Relaxed structures: In0.375Ga0.625As0.4375Sb0.5625/In0.3125Al0.6875As0.6875Sb0.3125 on InAs(001)

Each layer is strained to the substrate's lattice, and an alloy is one quasirandom cell.

Bulk In0.3125Al0.6875As0.6875Sb0.3125, strained in its (001) plane (11 Al, 11 As, 5 In and 5 Sb atoms), relaxed in r2SCAN+rVV10:
32
Lattice="8.6069 0 0 0 8.6069 0 0 0 11.5678" pbc="T T T"
In 4.31 0.009 0.785
In 8.595 0.118 0.819
Al 4.316 4.271 0.799
Al 8.589 4.186 0.862
As 2.153 4.152 2.111
As 6.457 4.28 2.202
As 2.151 0.129 2.277
As 6.459 0.015 2.367
In 2.072 6.411 3.531
Al 2.156 2.18 3.617
Al 6.455 2.195 3.646
Al 6.557 6.408 3.561
As 0.03 2.182 4.976
As 4.276 2.197 4.952
Sb 4.391 6.443 5.065
As 8.523 6.431 5.06
Al 8.599 0.022 6.32
Al 4.312 0.162 6.37
Al 4.209 4.177 6.444
Al 0.084 4.29 6.387
Sb 6.457 4.175 7.837
As 2.15 4.355 7.818
Sb 6.46 0.143 7.908
Sb 2.154 8.541 7.882
Al 2.258 6.31 9.361
In 6.35 6.426 9.432
In 2.14 2.26 9.45
Al 6.462 2.206 9.562
As 4.387 2.259 10.916
As 8.519 2.278 10.907
As 4.188 6.326 10.942
Sb 0.099 6.353 10.918

A superlattice of the two layers (16 Al, 27 As, 15 Ga, 17 In and 21 Sb atoms), relaxed in r2SCAN:
96
Lattice="8.6069 0 0 0 8.6069 0 0 0 35.5153" pbc="T T T"
In 0.007 0.014 0.551
Ga 8.536 4.262 0.604
Ga 4.26 0.153 0.662
Ga 4.357 4.172 0.748
As 6.489 4.218 2.007
Sb 6.373 0.041 2.165
Sb 2.103 4.264 2.203
Sb 2.197 0.037 2.303
In 6.412 6.282 3.609
In 6.546 2.286 3.773
Ga 2.181 6.419 3.751
Ga 2.053 2.188 3.855
As 0.064 2.203 5.306
Sb 4.239 2.279 5.343
Sb 0.037 6.436 5.26
Sb 4.255 6.31 5.376
In 4.393 0.015 6.926
In 8.532 0.102 6.872
In 0.02 4.235 6.976
Ga 4.281 4.263 7.039
As 6.355 4.269 8.421
As 6.471 0.049 8.522
As 2.249 4.257 8.453
Sb 2.146 0.031 8.55
Ga 6.424 6.433 9.733
Ga 2.185 6.308 9.818
Ga 6.422 2.193 9.883
Ga 2.187 2.286 9.96
As 8.597 2.295 11.201
Sb 8.592 6.324 11.217
As 4.313 2.192 11.321
Sb 4.316 6.446 11.347
In 0.053 0.105 12.659
Ga 4.259 0.139 12.739
Ga 4.384 4.193 12.798
Ga 8.534 4.201 12.765
As 6.475 4.232 14.126
Sb 6.393 0.037 14.233
Sb 2.143 4.257 14.285
Sb 2.214 0.061 14.427
In 6.451 6.307 15.727
Ga 2.179 6.412 15.834
In 6.537 2.271 15.858
Ga 2.09 2.219 15.973
As 0.067 2.283 17.392
Sb 0.07 6.364 17.401
Sb 4.265 2.27 17.459
Sb 4.258 6.331 17.451
In 8.6 0.127 18.904
Al 0.034 4.192 18.942
In 4.35 0.006 19.05
Al 4.308 4.287 19.122
As 2.116 4.184 20.339
As 2.121 0.121 20.446
As 6.531 4.268 20.369
As 6.528 0.031 20.559
Al 6.601 6.409 21.733
Al 2.133 2.172 21.797
Al 6.5 2.2 21.838
In 2.046 6.438 21.753
As 4.284 2.198 23.104
As 0.042 2.184 23.191
Sb 4.412 6.443 23.217
As 8.515 6.433 23.285
Al 8.598 0.026 24.522
Al 4.322 0.163 24.53
Al 4.216 4.177 24.608
Al 0.087 4.289 24.593
Sb 6.451 4.17 26.027
As 2.161 4.355 25.997
Sb 6.455 0.146 26.09
Sb 2.167 8.538 26.052
Al 2.257 6.311 27.536
In 2.135 2.254 27.623
In 6.345 6.43 27.613
Al 6.457 2.197 27.749
As 4.378 2.245 29.086
As 8.516 2.268 29.095
As 4.178 6.334 29.112
Sb 0.099 6.352 29.099
In 4.282 0.007 30.54
Al 4.307 4.268 30.508
In 8.601 0.11 30.588
Al 8.573 4.183 30.612
As 2.166 4.136 31.82
As 6.412 4.278 31.928
As 6.437 0.003 32.105
As 2.148 0.122 32.078
In 2.08 6.357 33.275
Al 6.504 6.399 33.299
Al 2.171 2.214 33.378
Al 6.415 2.186 33.361
As 8.596 2.265 34.625
As 4.29 2.194 34.744
As 8.501 6.321 34.72
Sb 4.362 6.436 34.864
